Relaxed structures: I-42d CdGeAs2(100) on Pnma CsPbBr3(010)

2 cells of CdGeAs2(100) on 2 of CsPbBr3(010), with [010] along [101]; the film is strained by +4.0% and −4.2% in the plane and +0.3% along its normal. The learned potential PET-MAD placed the film on the substrate, for up to three pairs of terminations. DFT then relaxed up to 6 Å on each side of the interface, with the rest of the substrate held and the rest of the film rigid, and the same atoms of each slab alone.

The interface (64 As, 48 Br, 32 Cd, 16 Cs, 32 Ge and 16 Pb atoms), relaxed in r2SCAN+rVV10:
208
Lattice="7.9385 8.429 0 -7.9385 8.429 0 0 0 60.48" pbc="T T F"
Br 3.622 4.257 7.027
Br -7.605 8.458 7.023
Br 0.334 8.458 7.023
Br 3.622 12.686 7.027
Cs -0.029 3.66 7.31
Cs -3.928 7.874 7.31
Cs 4.011 7.874 7.31
Cs -0.029 12.089 7.31
Br -1.514 5.88 9.632
Br -2.453 10.093 9.629
Br 5.485 10.093 9.629
Br -1.514 14.309 9.632
Pb -7.927 8.424 9.946
Pb 0.011 8.424 9.946
Pb 3.96 4.213 9.95
Pb 3.96 12.642 9.95
Br 1.503 2.573 10.419
Br -5.47 6.785 10.419
Br 2.468 6.785 10.419
Br 1.503 11.002 10.419
Br -3.457 4.184 12.981
Cs 0.179 4.796 12.981
Br -0.513 8.398 12.981
Br 7.426 8.398 12.981
Cs -4.148 9.011 12.981
Cs 3.791 9.011 12.981
Br -3.457 12.613 12.981
Cs 0.179 13.225 12.981
Br 1.507 2.561 15.512
Br -5.476 6.776 15.512
Br 2.463 6.776 15.512
Br 1.507 10.99 15.512
Pb 0 0 15.92
Pb -3.969 4.215 15.92
Pb 3.969 4.215 15.92
Pb 0 8.429 15.92
Br -1.507 5.868 16.329
Br -2.463 10.082 16.329
Br 5.476 10.082 16.329
Br -1.507 14.297 16.329
Cs -0.179 3.633 18.86
Br 3.457 4.245 18.86
Cs -3.791 7.847 18.86
Cs 4.148 7.847 18.86
Br -7.426 8.46 18.86
Br 0.513 8.46 18.86
Cs -0.179 12.062 18.86
Br 3.457 12.674 18.86
Br -1.507 5.868 21.391
Br -2.463 10.082 21.391
Br 5.476 10.082 21.391
Br -1.507 14.297 21.391
Pb 0 0 21.799
Pb -3.969 4.215 21.799
Pb 3.969 4.215 21.799
Pb 0 8.429 21.799
Br 1.507 2.561 22.207
Br -5.476 6.776 22.207
Br 2.463 6.776 22.207
Br 1.507 10.99 22.207
Cs 0.283 4.924 24.544
Cs -4.388 9.098 24.549
Cs 0.088 13.243 24.533
Cs 4.043 8.889 24.574
Br -3.374 4.1 24.792
Br -0.655 8.543 24.816
Br 7.698 8.463 24.755
Br -3.579 12.687 24.781
Br 1.763 10.848 26.882
Br -5.689 6.441 27.024
Br 2.269 6.994 27.102
Br 1.306 3.213 27.469
Br -1.468 5.866 27.537
Pb -0.004 8.603 27.673
Br -3.044 9.463 27.703
Br 5.541 9.766 27.704
Pb 3.971 12.633 27.662
Br -1.145 13.076 27.924
Pb -7.29 8.733 28.335
Pb 3.759 4.481 28.395
Cd -0.205 4.727 29.676
Ge -4.526 8.959 29.655
Cd 4.009 8.972 29.747
Ge -0.02 13.201 30.035
As -3.862 6.737 30.525
As 3.799 6.575 30.622
As 0.157 10.905 30.584
As -4.093 11.086 30.647
As 0.004 15.431 30.619
As -0.217 2.359 30.674
As 0.004 7.113 30.805
As 3.885 11.344 30.868
Ge -2.04 6.857 32.138
Ge -2.01 2.7 32.227
Ge 1.987 6.909 32.184
Cd -2.004 10.998 32.241
Cd 1.825 2.749 32.281
Cd -5.842 6.825 32.265
Cd 5.828 6.881 32.274
Ge 1.94 11.039 32.282
As -2.006 4.794 33.511
As 1.965 8.955 33.539
As 2.005 4.949 33.704
As -2.095 8.795 33.684
As 5.975 9.118 33.691
As 1.858 13.039 33.702
As -5.993 8.988 33.829
As -2.022 13.158 33.829
Ge -0.061 0.539 35.208
Cd -3.969 4.747 35.248
Ge 3.909 4.753 35.208
Ge -3.993 8.963 35.207
Cd 0 8.962 35.248
Ge -0.024 13.178 35.207
Cd -0.074 4.753 35.254
Cd 3.896 8.967 35.254
As -4.004 11.071 36.481
As -0.035 15.286 36.481
As -0.111 2.526 36.675
As 3.858 6.74 36.675
As -3.938 6.971 36.673
As 0.031 11.186 36.673
As -0.043 6.857 36.84
As 3.926 11.072 36.84
Ge -2.008 2.642 38.195
Cd 1.985 2.64 38.237
Cd -6.028 6.86 38.242
Ge -2.045 6.861 38.197
Ge 1.961 6.856 38.195
Cd 5.954 6.855 38.237
Cd -2.058 11.074 38.242
Ge 1.924 11.075 38.197
As -2.02 4.749 39.469
As 1.95 8.964 39.469
As 2.015 4.864 39.661
As -2.096 8.848 39.664
As 5.985 9.078 39.661
As 1.873 13.062 39.664
As -5.997 8.964 39.829
As -2.028 13.179 39.829
Ge -0.061 0.539 41.185
Cd -3.969 4.747 41.225
Cd -0.074 4.753 41.231
Ge 3.909 4.753 41.185
Ge -3.993 8.963 41.184
Cd 0 8.962 41.225
Cd 3.896 8.967 41.231
Ge -0.024 13.178 41.184
As -4.004 11.071 42.457
As -0.035 15.286 42.457
As -3.938 6.971 42.65
As 0.031 11.186 42.65
As -0.111 2.526 42.652
As 3.858 6.74 42.652
As -0.043 6.857 42.817
As 3.926 11.072 42.817
Ge -2.008 2.642 44.172
Cd 1.985 2.64 44.213
Cd -6.028 6.86 44.219
Ge -2.045 6.861 44.173
Ge 1.961 6.856 44.172
Cd 5.954 6.855 44.213
Cd -2.058 11.074 44.219
Ge 1.924 11.075 44.173
As -2.02 4.749 45.446
As 1.95 8.964 45.446
As 2.015 4.864 45.638
As -2.096 8.848 45.641
As 5.985 9.078 45.638
As 1.873 13.062 45.641
As -5.997 8.964 45.806
As -2.028 13.179 45.806
Ge -0.061 0.539 47.162
Cd -3.969 4.747 47.202
Cd -0.074 4.753 47.208
Ge 3.909 4.753 47.162
Ge -3.993 8.963 47.161
Cd 0 8.962 47.202
Cd 3.896 8.967 47.208
Ge -0.024 13.178 47.161
As -0.097 2.549 48.543
As 3.873 6.764 48.543
As -3.974 11.054 48.464
As -0.005 15.269 48.464
As -3.932 6.964 48.664
As 0.037 11.178 48.664
As 0.013 6.866 48.762
As 3.982 11.081 48.762
Ge -1.933 2.709 50.097
Ge 2.037 6.923 50.097
Cd 1.951 2.555 50.169
Cd 5.92 6.77 50.169
Ge -1.98 6.881 50.162
Ge 1.99 11.095 50.162
Cd -6.03 6.585 50.287
Cd -2.061 10.799 50.287
As -1.529 4.762 51.469
As 2.476 4.892 51.498
As 2.441 8.976 51.469
As 6.445 9.106 51.498
As -6.916 8.935 51.608
As -2.947 13.149 51.608
As -2.485 8.63 51.799
As 1.484 12.844 51.799
Cd -3.98 4.654 52.077
Cd -0.011 8.868 52.077
Ge -0.183 1.34 53.47
Ge 3.786 5.554 53.47

The strained slab of I-42d CdGeAs2(100) alone (64 As, 32 Cd and 32 Ge atoms), relaxed in r2SCAN+rVV10:
128
Lattice="7.9385 8.429 0 -7.9385 8.429 0 0 0 38.4" pbc="T T F"
Cd -0.071 4.746 7.603
Cd 3.899 8.96 7.603
As -4.006 11.297 7.604
As -0.036 15.512 7.604
As -0.224 2.258 7.874
As 3.746 6.472 7.873
As -3.794 6.812 7.949
Ge -3.832 9.116 7.919
As 0.176 11.026 7.949
Ge 0.138 13.331 7.919
As -0.006 7.221 8.179
As 3.964 11.435 8.178
Ge -1.94 2.68 9.528
Cd 1.862 2.682 9.483
Ge 2.03 6.894 9.528
Cd 5.832 6.897 9.483
Cd -6.023 6.836 9.567
Ge -1.951 6.824 9.614
Ge 2.02 11.038 9.614
Cd -2.053 11.051 9.566
As -1.992 4.741 10.872
As 1.977 8.955 10.872
As 2.034 4.885 10.995
As -2.084 8.828 11.026
As 6.004 9.099 10.995
As 1.885 13.042 11.026
As -5.987 8.984 11.134
As -2.018 13.199 11.133
Ge -0.047 0.542 12.524
Ge 3.922 4.757 12.524
Ge -3.98 8.967 12.523
Ge -0.01 13.181 12.523
Cd -3.956 4.75 12.564
Cd -0.06 4.756 12.57
Cd 0.013 8.965 12.564
Cd 3.909 8.97 12.57
As -3.991 11.074 13.797
As -0.022 15.289 13.797
As -0.098 2.529 13.992
As 3.872 6.743 13.992
As -3.925 6.974 13.989
As 0.044 11.189 13.989
As -0.03 6.86 14.157
As 3.94 11.075 14.157
Ge -1.995 2.645 15.512
Ge -2.032 6.864 15.513
Ge 1.974 6.859 15.512
Ge 1.938 11.078 15.513
Cd 1.998 2.643 15.553
Cd -6.014 6.863 15.559
Cd 5.967 6.858 15.553
Cd -2.045 11.078 15.559
As -2.006 4.752 16.785
As 1.963 8.967 16.785
As 2.029 4.867 16.978
As -2.082 8.851 16.98
As 5.998 9.081 16.978
As 1.887 13.065 16.98
As -5.984 8.967 17.145
As -2.014 13.182 17.145
Ge -0.047 0.542 18.501
Cd -3.956 4.75 18.541
Cd -0.06 4.756 18.547
Ge 3.922 4.757 18.501
Ge -3.98 8.967 18.5
Cd 0.013 8.965 18.541
Cd 3.909 8.97 18.547
Ge -0.01 13.181 18.5
As -3.991 11.074 19.774
As -0.022 15.289 19.774
As -0.098 2.529 19.968
As 3.872 6.743 19.968
As -3.925 6.974 19.966
As 0.044 11.189 19.966
As -0.03 6.86 20.133
As 3.94 11.075 20.133
Ge -1.995 2.645 21.488
Cd 1.998 2.643 21.53
Cd -6.014 6.863 21.535
Ge -2.032 6.864 21.49
Ge 1.974 6.859 21.488
Cd 5.967 6.858 21.53
Cd -2.045 11.078 21.535
Ge 1.938 11.078 21.49
As -2.006 4.752 22.762
As 1.963 8.967 22.762
As 2.029 4.867 22.954
As -2.082 8.851 22.957
As 5.998 9.081 22.954
As 1.887 13.065 22.957
As -5.984 8.967 23.122
As -2.014 13.182 23.122
Ge -0.047 0.542 24.478
Cd -3.956 4.75 24.518
Cd -0.06 4.756 24.524
Ge 3.922 4.757 24.478
Ge -3.98 8.967 24.477
Cd 0.013 8.965 24.518
Cd 3.909 8.97 24.524
Ge -0.01 13.181 24.477
As -3.961 11.057 25.78
As 0.009 15.272 25.78
As -0.083 2.552 25.86
As 3.886 6.767 25.86
As -3.919 6.967 25.98
As 0.05 11.181 25.98
As 0.026 6.869 26.079
As 3.996 11.084 26.079
Ge -1.919 2.712 27.413
Ge 2.05 6.926 27.413
Cd 1.964 2.558 27.485
Cd 5.934 6.773 27.485
Ge -1.966 6.884 27.478
Ge 2.003 11.098 27.478
Cd -6.016 6.588 27.603
Cd -2.047 10.803 27.603
As -1.515 4.765 28.785
As 2.489 4.895 28.814
As 2.454 8.979 28.785
As 6.458 9.11 28.814
As -6.903 8.938 28.925
As -2.933 13.153 28.925
As -2.472 8.633 29.115
As 1.497 12.847 29.115
Cd -3.967 4.657 29.394
Cd 0.002 8.871 29.394
Ge -0.169 1.343 30.786
Ge 3.8 5.558 30.786

The interface (64 As, 48 Br, 32 Cd, 16 Cs, 32 Ge and 16 Pb atoms), relaxed in r2SCAN+rVV10:
208
Lattice="7.9385 8.429 0 -7.9385 8.429 0 0 0 60.48" pbc="T T F"
Br 3.622 4.257 6.987
Br -7.605 8.458 6.983
Br 0.334 8.458 6.983
Br 3.622 12.686 6.987
Cs -0.029 3.66 7.27
Cs -3.928 7.874 7.27
Cs 4.011 7.874 7.27
Cs -0.029 12.089 7.27
Br -1.514 5.88 9.591
Br -2.453 10.093 9.589
Br 5.485 10.093 9.589
Br -1.514 14.309 9.591
Pb 3.96 4.213 9.91
Pb -7.927 8.424 9.906
Pb 0.011 8.424 9.906
Pb 3.96 12.642 9.91
Br 1.503 2.573 10.379
Br -5.47 6.785 10.379
Br 2.468 6.785 10.379
Br 1.503 11.002 10.379
Br -3.457 4.184 12.941
Cs 0.179 4.796 12.941
Br -0.513 8.398 12.941
Br 7.426 8.398 12.941
Cs -4.148 9.011 12.941
Cs 3.791 9.011 12.941
Br -3.457 12.613 12.941
Cs 0.179 13.225 12.941
Br 1.507 2.561 15.472
Br -5.476 6.776 15.472
Br 2.463 6.776 15.472
Br 1.507 10.99 15.472
Pb 0 0 15.88
Pb -3.969 4.215 15.88
Pb 3.969 4.215 15.88
Pb 0 8.429 15.88
Br -1.507 5.868 16.288
Br -2.463 10.082 16.288
Br 5.476 10.082 16.288
Br -1.507 14.297 16.288
Cs -0.179 3.633 18.82
Br 3.457 4.245 18.82
Cs -3.791 7.847 18.82
Cs 4.148 7.847 18.82
Br -7.426 8.46 18.82
Br 0.513 8.46 18.82
Cs -0.179 12.062 18.82
Br 3.457 12.674 18.82
Br -1.507 5.868 21.351
Br -2.463 10.082 21.351
Br 5.476 10.082 21.351
Br -1.507 14.297 21.351
Pb 0 0 21.759
Pb -3.969 4.215 21.759
Pb 3.969 4.215 21.759
Pb 0 8.429 21.759
Br 1.507 2.561 22.167
Br -5.476 6.776 22.167
Br 2.463 6.776 22.167
Br 1.507 10.99 22.167
Cs 3.753 9.145 24.446
Br 7.163 8.024 24.536
Br -3.011 12.087 24.465
Cs -0.109 4.411 24.795
Cs 0.338 13.025 24.91
Br -3.902 4.696 24.992
Cs -3.736 8.551 24.969
Br -0.053 8.99 25.066
Br 2.533 6.387 26.331
Br 1.986 2.303 26.954
Br 5.692 10.44 27.063
Pb -3.738 12.699 27.311
Pb -7.768 8.372 27.463
Br -1.16 6.274 27.874
Pb 0.658 8.456 27.859
Pb -3.543 4.388 28.032
Br -1.262 14.274 28.183
Br 1.752 11.559 28.505
Br -5.144 7.167 28.842
Br -1.847 9.871 28.823
As -0.432 3.375 29.859
As 3.366 5.135 29.914
As 3.466 7.641 29.896
As -0.463 0.889 30.039
Cd -1.522 8.211 31.009
Ge -2.626 3.836 31.148
Cd 2.4 12.263 31.141
Ge 1.306 7.973 31.231
Cd -6.251 8.279 31.188
Ge 1.532 4.221 31.329
Ge 5.521 8.475 31.3
Cd -2.575 12.603 31.33
As -2.345 6.023 32.371
As 1.623 10.119 32.489
As -5.944 10.538 32.529
As 5.952 6.402 32.556
As -2.186 10.352 32.643
As 1.802 14.507 32.621
As 5.534 10.427 32.748
As 1.575 6.137 32.808
Ge -4.152 6.219 34.022
Cd -0.149 1.983 34.076
Cd 3.833 6.207 34.106
Ge -4.138 10.413 34.106
Ge -0.207 10.437 34.055
Ge -0.154 14.618 34.096
Cd -0.533 6.193 34.237
Cd 3.485 10.406 34.265
As -4.176 8.309 35.359
As -0.207 12.523 35.359
As 3.686 3.978 35.554
As 7.655 8.193 35.554
As -0.141 8.423 35.552
As 3.828 12.638 35.552
As -0.215 4.095 35.719
As 3.754 8.309 35.719
Ge -2.217 4.098 37.075
Ge 1.789 4.094 37.074
Cd -6.126 8.307 37.115
Cd -2.23 8.312 37.121
Ge 1.752 8.313 37.075
Ge 5.758 8.308 37.074
Cd -2.157 12.521 37.115
Cd 1.739 12.527 37.121
As 1.777 6.201 38.348
As 5.747 10.416 38.348
As 1.843 2.102 38.54
As -2.268 6.085 38.542
As 5.812 6.316 38.54
As 1.701 10.3 38.542
As -2.2 10.416 38.707
As 1.769 14.631 38.707
Cd -0.246 1.99 40.109
Ge -4.165 6.201 40.062
Cd -0.172 6.2 40.104
Cd 3.723 6.205 40.109
Ge -4.202 10.42 40.064
Ge -0.196 10.416 40.062
Cd 3.797 10.414 40.104
Ge -0.233 14.635 40.064
As -4.176 8.309 41.336
As -0.207 12.523 41.336
As 3.686 3.978 41.531
As 7.655 8.193 41.531
As -0.141 8.423 41.528
As 3.828 12.638 41.528
As -0.215 4.095 41.696
As 3.754 8.309 41.696
Ge -2.217 4.098 43.052
Ge 1.789 4.094 43.051
Cd -6.126 8.307 43.092
Cd -2.23 8.312 43.098
Ge 1.752 8.313 43.052
Ge 5.758 8.308 43.051
Cd -2.157 12.521 43.092
Cd 1.739 12.527 43.098
As 1.777 6.201 44.324
As 5.747 10.416 44.324
As 1.843 2.102 44.517
As -2.268 6.085 44.519
As 5.812 6.316 44.517
As 1.701 10.3 44.519
As -2.2 10.416 44.684
As 1.769 14.631 44.684
Ge -4.165 6.201 46.039
Ge -4.202 10.42 46.041
Ge -0.196 10.416 46.039
Ge -0.233 14.635 46.041
Cd -0.246 1.99 46.086
Cd -0.172 6.2 46.08
Cd 3.723 6.205 46.086
Cd 3.797 10.414 46.08
As -4.176 8.309 47.313
As -0.207 12.523 47.313
As 3.686 3.978 47.508
As 7.655 8.193 47.508
As -0.141 8.423 47.505
As 3.828 12.638 47.505
As -0.215 4.095 47.673
As 3.754 8.309 47.673
Ge -2.195 4.048 49.046
Ge 1.774 8.263 49.046
Cd -6.107 8.518 48.986
Cd -2.138 12.733 48.986
Ge 1.743 4.078 49.065
Cd -2.227 8.137 49.092
Ge 5.713 8.293 49.065
Cd 1.742 12.351 49.092
As -2.097 10.507 50.271
As 1.872 14.721 50.271
As 1.868 6.161 50.433
As 5.837 10.375 50.433
As 1.956 2.15 50.604
As -2.3 5.928 50.605
As 5.925 6.365 50.604
As 1.669 10.143 50.605
Cd 0.006 0.797 51.743
Cd 3.975 5.012 51.743
Cd -0.247 6.935 51.832
Cd 3.723 11.149 51.832
Ge -4.313 6.402 51.919
Ge -0.343 10.616 51.919
Ge -3.877 10.753 51.87
Ge 0.092 14.968 51.87
As -3.583 8.644 53.261
As 0.386 12.858 53.261
As -1.115 8.776 53.489
As 2.855 12.991 53.489

The strained slab of I-42d CdGeAs2(100) alone (64 As, 32 Cd and 32 Ge atoms), relaxed in r2SCAN+rVV10:
128
Lattice="7.9385 8.429 0 -7.9385 8.429 0 0 0 38.4" pbc="T T F"
As -0.627 0.903 7.242
As 3.343 5.116 7.242
As -0.516 3.409 7.471
As 3.453 7.623 7.47
Ge 1.585 4.254 8.843
Ge 5.553 8.469 8.843
Ge -2.587 3.752 8.896
Ge 1.382 7.967 8.896
Cd -6.81 8.453 8.982
Cd -2.84 12.667 8.982
Cd -1.293 8.109 9.126
Cd 2.676 12.323 9.126
As 1.978 2.189 10.17
As -2.337 5.922 10.151
As 5.947 6.403 10.17
As 1.632 10.136 10.151
As -2.197 10.409 10.273
As 1.772 14.623 10.273
As 1.627 6.098 10.421
As 5.596 10.312 10.421
Ge -4.177 6.243 11.713
Ge -0.208 10.457 11.713
Cd -0.115 2 11.767
Cd 3.854 6.214 11.767
Ge -4.16 10.401 11.752
Ge -0.191 14.616 11.752
Cd -0.441 6.192 11.915
Cd 3.528 10.406 11.915
As -4.188 8.312 13.03
As -0.219 12.527 13.03
As 3.674 3.982 13.225
As 7.644 8.196 13.225
As -0.153 8.427 13.223
As 3.816 12.642 13.223
As -0.227 4.098 13.39
As 3.742 8.313 13.39
Ge -2.229 4.102 14.746
Ge 1.777 4.098 14.745
Ge 1.74 8.317 14.746
Ge 5.747 8.312 14.745
Cd -6.137 8.311 14.786
Cd -2.242 8.316 14.792
Cd -2.168 12.525 14.786
Cd 1.727 12.53 14.792
As 1.766 6.205 16.019
As 5.735 10.42 16.019
As 1.832 2.105 16.211
As -2.28 6.089 16.213
As 5.801 6.32 16.211
As 1.69 10.303 16.213
As -2.212 10.42 16.378
As 1.758 14.635 16.378
Ge -4.177 6.205 17.733
Ge -4.213 10.424 17.735
Ge -0.207 10.419 17.733
Ge -0.244 14.638 17.735
Cd -0.257 1.994 17.78
Cd -0.183 6.203 17.774
Cd 3.712 6.208 17.78
Cd 3.786 10.418 17.774
As -4.188 8.312 19.007
As -0.219 12.527 19.007
As 3.674 3.982 19.202
As 7.644 8.196 19.202
As -0.153 8.427 19.199
As 3.816 12.642 19.199
As -0.227 4.098 19.367
As 3.742 8.313 19.367
Ge -2.229 4.102 20.723
Ge 1.777 4.098 20.722
Ge 1.74 8.317 20.723
Ge 5.747 8.312 20.722
Cd -6.137 8.311 20.763
Cd -2.242 8.316 20.769
Cd -2.168 12.525 20.763
Cd 1.727 12.53 20.769
As 1.766 6.205 21.995
As 5.735 10.42 21.995
As 1.832 2.105 22.188
As -2.28 6.089 22.19
As 5.801 6.32 22.188
As 1.69 10.303 22.19
As -2.212 10.42 22.355
As 1.758 14.635 22.355
Ge -4.177 6.205 23.71
Ge -4.213 10.424 23.712
Ge -0.207 10.419 23.71
Ge -0.244 14.638 23.712
Cd -0.257 1.994 23.757
Cd -0.183 6.203 23.751
Cd 3.712 6.208 23.757
Cd 3.786 10.418 23.751
As -4.188 8.312 24.984
As -0.219 12.527 24.984
As 3.674 3.982 25.179
As 7.644 8.196 25.179
As -0.153 8.427 25.176
As 3.816 12.642 25.176
As -0.227 4.098 25.344
As 3.742 8.313 25.344
Ge -2.207 4.052 26.716
Ge 1.732 4.082 26.736
Ge 1.762 8.267 26.716
Ge 5.701 8.296 26.736
Cd -6.119 8.522 26.657
Cd -2.149 12.737 26.657
Cd -2.238 8.14 26.763
Cd 1.731 12.355 26.763
As -2.109 10.51 27.942
As 1.861 14.725 27.942
As 1.856 6.164 28.104
As 5.826 10.379 28.104
As 1.944 2.154 28.275
As -2.312 5.932 28.276
As 5.914 6.368 28.275
As 1.657 10.146 28.276
Cd -0.006 0.801 29.414
Cd 3.963 5.016 29.414
Cd -0.258 6.938 29.503
Ge -3.888 10.757 29.541
Cd 3.711 11.153 29.503
Ge 0.081 14.972 29.541
Ge -4.324 6.405 29.59
Ge -0.355 10.62 29.59
As -3.594 8.648 30.932
As 0.375 12.862 30.932
As -1.126 8.78 31.16
As 2.843 12.994 31.16

The interface (64 As, 48 Br, 32 Cd, 16 Cs, 32 Ge and 16 Pb atoms), relaxed in r2SCAN+rVV10:
208
Lattice="7.9385 8.429 0 -7.9385 8.429 0 0 0 60.48" pbc="T T F"
Br 1.505 2.503 6.864
Br -5.462 6.724 6.864
Br 2.477 6.724 6.864
Br 1.505 10.932 6.864
Pb 0.044 8.354 7.086
Pb -4.011 12.571 7.086
Pb 3.928 12.571 7.086
Pb 0.044 16.783 7.086
Br -2.333 10.151 7.645
Br 5.606 10.151 7.645
Br -1.63 5.936 7.651
Br -1.63 14.365 7.651
Br 3.457 4.221 9.916
Br -7.423 8.433 9.912
Br 0.515 8.433 9.912
Br 3.457 12.65 9.916
Cs -0.17 3.653 9.963
Cs -3.786 7.87 9.961
Cs 4.153 7.87 9.961
Cs -0.171 12.082 9.963
Br -1.507 5.868 12.509
Br -2.463 10.082 12.509
Br 5.476 10.082 12.509
Br -1.507 14.297 12.509
Pb 0 0 12.917
Pb -3.969 4.215 12.917
Pb 3.969 4.215 12.917
Pb 0 8.429 12.917
Br 1.507 2.561 13.325
Br -5.476 6.776 13.325
Br 2.463 6.776 13.325
Br 1.507 10.99 13.325
Br -3.457 4.184 15.856
Cs 0.179 4.796 15.856
Br -0.513 8.398 15.856
Br 7.426 8.398 15.856
Cs -4.148 9.011 15.856
Cs 3.791 9.011 15.856
Br -3.457 12.613 15.856
Cs 0.179 13.225 15.856
Br 1.507 2.561 18.387
Br -5.476 6.776 18.387
Br 2.463 6.776 18.387
Br 1.507 10.99 18.387
Pb 0 0 18.795
Pb -3.969 4.215 18.795
Pb 3.969 4.215 18.795
Pb 0 8.429 18.795
Br -1.507 5.868 19.204
Br -2.463 10.082 19.204
Br 5.476 10.082 19.204
Br -1.507 14.297 19.204
Cs -0.179 3.633 21.735
Br 3.457 4.245 21.735
Cs -3.791 7.847 21.735
Cs 4.148 7.847 21.735
Br -7.426 8.46 21.735
Br 0.513 8.46 21.735
Cs -0.179 12.062 21.735
Br 3.457 12.674 21.735
Br -1.503 5.873 24.323
Br 5.505 10.06 24.3
Br -1.553 14.213 24.349
Br -2.455 10.042 24.353
Pb -3.954 4.208 24.688
Pb 0.036 8.413 24.669
Pb -4.029 12.56 24.701
Pb -0.021 16.778 24.651
Br -5.501 6.719 24.903
Br 1.566 10.949 24.925
Br 1.464 2.476 25.084
Br 2.464 6.713 25.068
Cs 0.102 4.814 27.546
Cs 3.876 9.002 27.495
Br -3.643 4.343 27.646
Cs -4.008 8.56 27.575
Br -0.153 8.612 27.61
Cs -0.035 12.712 27.597
Br -3.694 12.368 27.73
Br -0.317 16.494 27.655
Ge 3.292 4.288 30.284
Ge 7.2 8.489 30.27
Cd 3.12 12.656 30.284
As -1.004 2.296 30.407
As 2.945 6.511 30.398
Cd -0.914 8.428 30.352
As -1.198 5.955 30.779
As 2.765 10.194 30.757
As -4.786 10.436 30.813
As -0.804 14.632 30.816
As -4.945 6.678 31.026
As -0.979 10.892 31.034
Cd 0.966 6.362 32.306
Cd 4.933 10.576 32.294
Cd 0.908 2.103 32.377
Cd 4.89 6.31 32.374
Ge -2.919 6.385 32.395
Ge -2.933 10.531 32.447
Ge 1.052 10.616 32.391
Ge 1.037 14.75 32.447
As -2.959 8.452 33.707
As 1.014 12.675 33.709
As -2.905 4.354 33.824
As -7.024 8.328 33.846
As 1.068 8.581 33.819
As -3.057 12.539 33.847
As 4.958 8.463 33.949
As 0.99 4.25 33.954
Ge -1.012 4.237 35.35
Ge 2.994 4.233 35.349
Ge 6.963 8.447 35.349
Ge 2.957 8.452 35.35
Cd -4.92 8.446 35.39
Cd -1.025 8.451 35.396
Cd -0.951 12.66 35.39
Cd 2.944 12.665 35.396
As -0.986 2.126 36.622
As 2.983 6.34 36.622
As -1.063 6.224 36.817
As 2.907 10.439 36.817
As -4.89 10.669 36.815
As -0.921 14.884 36.815
As -4.964 6.341 36.982
As -0.995 10.555 36.982
Ge -2.96 6.34 38.337
Ge -2.997 10.559 38.338
Ge 1.01 10.555 38.337
Ge 0.973 14.774 38.338
Cd 0.96 2.129 38.384
Cd 1.033 6.338 38.378
Cd 4.929 6.344 38.384
Cd 5.003 10.553 38.378
As -2.971 8.448 39.611
As 0.998 12.662 39.611
As -2.905 4.348 39.803
As -7.016 8.331 39.805
As 1.064 8.562 39.803
As -3.047 12.546 39.805
As 0.99 4.234 39.97
As 4.959 8.448 39.97
Ge -1.012 4.237 41.327
Ge 2.994 4.233 41.325
Ge 6.963 8.447 41.325
Ge 2.957 8.452 41.327
Cd -4.92 8.446 41.367
Cd -1.025 8.451 41.372
Cd -0.951 12.66 41.367
Cd 2.944 12.665 41.372
As -0.986 2.126 42.599
As 2.983 6.34 42.599
As -1.063 6.224 42.794
As 2.907 10.439 42.794
As -4.89 10.669 42.791
As -0.921 14.884 42.791
As -4.964 6.341 42.959
As -0.995 10.555 42.959
Ge -2.96 6.34 44.314
Ge -2.997 10.559 44.315
Ge 1.01 10.555 44.314
Ge 0.973 14.774 44.315
Cd 0.96 2.129 44.361
Cd 1.033 6.338 44.355
Cd 4.929 6.344 44.361
Cd 5.003 10.553 44.355
As -2.971 8.448 45.588
As 0.998 12.662 45.588
As -2.905 4.348 45.78
As -7.016 8.331 45.782
As 1.064 8.562 45.78
As -3.047 12.546 45.782
As 0.99 4.234 45.947
As 4.959 8.448 45.947
Ge -1.012 4.237 47.304
Ge 2.994 4.233 47.302
Cd -4.92 8.446 47.343
Ge 6.963 8.447 47.302
Cd -1.025 8.451 47.349
Ge 2.957 8.452 47.304
Cd -0.951 12.66 47.343
Cd 2.944 12.665 47.349
As -0.956 2.109 48.605
As 3.013 6.324 48.605
As -1.048 6.247 48.685
As 2.921 10.462 48.685
As -4.884 10.662 48.806
As -0.914 14.877 48.806
As -4.908 6.35 48.904
As -0.938 10.565 48.904
Ge -2.884 6.407 50.238
Ge 1.085 10.621 50.238
Cd 1 6.253 50.311
Cd 4.969 10.468 50.311
Ge -2.931 10.579 50.303
Ge 1.038 14.794 50.303
Cd 0.957 1.854 50.428
Cd 4.926 6.069 50.428
As -2.445 4.376 51.639
As -2.48 8.46 51.61
As 1.524 8.59 51.639
As 1.489 12.674 51.61
As 0.071 4.204 51.75
As 4.04 8.419 51.75
As -7.406 8.114 51.94
As -3.437 12.328 51.94
Cd -4.931 8.352 52.219
Cd -0.962 12.567 52.219
Ge -1.134 5.038 53.612
Ge 2.835 9.253 53.612
